Relaxed structures: P-31m InSiTe3(0001) on P63mc CdS(10-10)

2 cells of InSiTe3(0001) on 3 of CdS(10-10), with [11-20] along [0001]; the film is strained by +1.5% and −4.5% in the plane and +1.6% along its normal. The learned potential PET-MAD placed the film on the substrate, for up to three pairs of terminations. DFT then relaxed up to 6 Å on each side of the interface, with the rest of the substrate held and the rest of the film rigid, and the same atoms of each slab alone.

The interface (36 Cd, 16 In, 36 S, 16 Si and 48 Te atoms), relaxed in r2SCAN+rVV10:
152
Lattice="0 6.7608 0 -12.4477 0 0 0 0 61.44" pbc="T T F"
S -10.373 4.019 6.828
S -6.224 4.019 6.828
S -2.075 4.019 6.828
Cd -10.37 6.305 7.58
Cd -6.221 6.305 7.58
Cd -2.071 6.305 7.58
Cd -8.298 3.365 8.068
Cd -4.149 3.365 8.068
Cd 0 3.365 8.068
S -12.446 0.775 8.217
S -8.297 0.775 8.217
S -4.147 0.775 8.217
S -8.298 4.176 10.534
S -4.149 4.176 10.534
S 0 4.176 10.534
Cd -8.298 6.713 10.636
Cd -4.149 6.713 10.636
Cd 0 6.713 10.636
S -10.373 0.842 11.76
S -6.224 0.842 11.76
S -2.075 0.842 11.76
Cd -10.373 3.383 11.76
Cd -6.224 3.383 11.76
Cd -2.075 3.383 11.76
Cd -10.373 0.003 14.156
Cd -6.224 0.003 14.156
Cd -2.075 0.003 14.156
S -10.373 4.223 14.156
S -6.224 4.223 14.156
S -2.075 4.223 14.156
S -8.299 0.842 15.354
S -4.149 0.842 15.354
S 0 0.842 15.354
Cd -8.299 3.383 15.354
Cd -4.149 3.383 15.354
Cd 0 3.383 15.354
Cd -8.299 0.003 17.749
Cd -4.149 0.003 17.749
Cd 0 0.003 17.749
S -8.299 4.223 17.749
S -4.149 4.223 17.749
S 0 4.223 17.749
S -10.373 0.842 18.947
S -6.224 0.842 18.947
S -2.075 0.842 18.947
Cd -10.373 3.383 18.947
Cd -6.224 3.383 18.947
Cd -2.075 3.383 18.947
Cd -10.373 0.003 21.343
Cd -6.224 0.003 21.343
Cd -2.075 0.003 21.343
S -10.373 4.223 21.343
S -6.224 4.223 21.343
S -2.075 4.223 21.343
S -8.299 0.841 22.515
S -4.149 0.841 22.514
S 0 0.842 22.509
Cd -8.299 3.379 22.52
Cd -4.148 3.379 22.52
Cd 0 3.38 22.524
Cd -8.304 0.03 24.921
Cd -4.145 0.03 24.921
Cd 0 0.025 24.911
S -8.301 4.205 24.945
S -4.148 4.205 24.945
S 0 4.201 24.95
Cd -10.373 3.117 25.847
Cd -6.225 3.113 25.821
Cd -2.077 3.117 25.845
S -10.382 0.686 26.155
S -6.224 0.683 26.152
S -2.067 0.685 26.154
Te -6.22 3.721 28.941
Te -10.34 3.788 28.926
Te -2.104 3.79 28.925
Te -12.445 0.254 28.98
Te -8.338 0.432 28.982
Te -4.106 0.431 28.983
Si -12.446 2.64 29.663
Si -6.222 6.083 29.727
In -8.281 2.622 30.89
In -4.159 2.622 30.892
In -10.377 6.112 30.872
In -2.064 6.112 30.871
Si -12.444 2.67 31.985
Si -6.221 6.015 32.034
Te -10.353 1.567 32.818
Te -6.221 1.615 32.813
Te -2.087 1.568 32.818
Te -8.339 4.885 32.763
Te -4.103 4.886 32.764
Te -12.445 5.026 32.756
Te -12.443 0.444 36.211
Te -8.325 0.547 36.235
Te -4.12 0.543 36.234
Te -6.219 3.825 36.211
Te -10.344 3.923 36.234
Te -2.101 3.927 36.235
Si -12.446 2.793 36.996
Si -6.222 6.174 36.996
In -4.171 2.784 38.146
In -10.395 6.164 38.146
In -8.267 2.78 38.151
In -2.043 6.161 38.151
Si -12.443 2.77 39.306
Si -6.219 6.15 39.306
Te -10.342 1.632 40.064
Te -2.099 1.635 40.062
Te -6.217 1.738 40.089
Te -8.323 5.016 40.062
Te -4.118 5.013 40.064
Te -12.441 5.119 40.089
Te -12.443 0.444 43.529
Te -6.219 3.825 43.529
Te -8.325 0.547 43.553
Te -4.12 0.543 43.552
Te -10.344 3.923 43.552
Te -2.101 3.927 43.553
Si -12.446 2.793 44.314
Si -6.222 6.174 44.314
In -8.267 2.78 45.469
In -4.171 2.784 45.464
In -10.395 6.164 45.464
In -2.043 6.161 45.469
Si -12.443 2.77 46.624
Si -6.219 6.15 46.624
Te -10.342 1.632 47.382
Te -2.099 1.635 47.38
Te -6.217 1.738 47.407
Te -8.323 5.016 47.38
Te -4.118 5.013 47.382
Te -12.441 5.119 47.407
Te -12.443 0.444 50.847
Te -6.219 3.825 50.847
Te -8.325 0.547 50.871
Te -4.12 0.543 50.87
Te -10.344 3.923 50.87
Te -2.101 3.927 50.871
Si 0.001 2.796 51.631
Si -6.223 6.177 51.631
In -8.259 2.786 52.777
In -4.171 2.788 52.772
In -10.395 6.169 52.772
In -2.035 6.166 52.777
Si -12.446 2.789 53.928
Si -6.222 6.17 53.928
Te -10.343 1.652 54.676
Te -2.102 1.652 54.677
Te -6.216 1.761 54.718
Te -8.325 5.032 54.677
Te -4.119 5.032 54.676
Te -12.44 5.141 54.718

The strained slab of P-31m InSiTe3(0001) alone (16 In, 16 Si and 48 Te atoms), relaxed in r2SCAN+rVV10:
80
Lattice="0 6.7608 0 -12.4477 0 0 0 0 40.32" pbc="T T F"
Te -0.001 0.329 7.3
Te -8.329 0.429 7.321
Te -4.12 0.429 7.322
Te -6.224 3.709 7.299
Te -10.344 3.81 7.323
Te -2.106 3.81 7.322
Si -0.001 2.682 8.077
Si -6.225 6.062 8.076
In -8.277 2.671 9.219
In -4.171 2.671 9.219
In -10.394 6.053 9.219
In -2.054 6.052 9.219
Si -0.001 2.658 10.387
Si -6.226 6.039 10.387
Te -10.339 1.531 11.132
Te -2.111 1.53 11.133
Te -6.225 1.641 11.142
Te -8.334 4.91 11.133
Te -4.116 4.911 11.132
Te -0.001 5.021 11.141
Te -12.446 0.433 14.498
Te -8.328 0.535 14.522
Te -4.122 0.531 14.522
Te -6.222 3.813 14.498
Te -10.346 3.912 14.522
Te -2.104 3.916 14.522
Si -0.001 2.782 15.283
Si -6.225 6.162 15.283
In -8.269 2.769 16.438
In -4.174 2.772 16.433
In -2.045 6.149 16.438
In -10.398 6.153 16.433
Si -12.446 2.758 17.593
Si -6.222 6.139 17.593
Te -2.102 1.624 18.349
Te -8.325 5.004 18.349
Te -10.345 1.621 18.351
Te -6.22 1.727 18.377
Te -4.121 5.001 18.351
Te -12.444 5.107 18.377
Te -12.446 0.433 21.816
Te -8.328 0.535 21.84
Te -4.122 0.531 21.84
Te -6.222 3.813 21.816
Te -10.346 3.912 21.84
Te -2.104 3.916 21.84
Si -0.001 2.782 22.601
Si -6.225 6.162 22.601
In -8.269 2.769 23.756
In -4.174 2.772 23.751
In -2.045 6.149 23.756
In -10.398 6.153 23.751
Si -12.446 2.758 24.911
Si -6.222 6.139 24.911
Te -10.345 1.621 25.669
Te -2.102 1.624 25.667
Te -6.22 1.727 25.694
Te -8.325 5.004 25.667
Te -4.121 5.001 25.669
Te -12.444 5.107 25.694
Te -12.446 0.433 29.134
Te -6.222 3.813 29.134
Te -8.328 0.535 29.158
Te -4.122 0.531 29.157
Te -10.346 3.912 29.157
Te -2.104 3.916 29.158
Si -0.002 2.785 29.919
Si -6.226 6.165 29.919
In -8.262 2.774 31.064
In -4.174 2.777 31.059
In -10.397 6.157 31.059
In -2.038 6.155 31.064
Si -0.001 2.778 32.216
Si -6.225 6.158 32.216
Te -10.346 1.641 32.964
Te -2.104 1.64 32.964
Te -6.219 1.749 33.005
Te -8.328 5.021 32.964
Te -4.122 5.021 32.964
Te -12.443 5.13 33.005
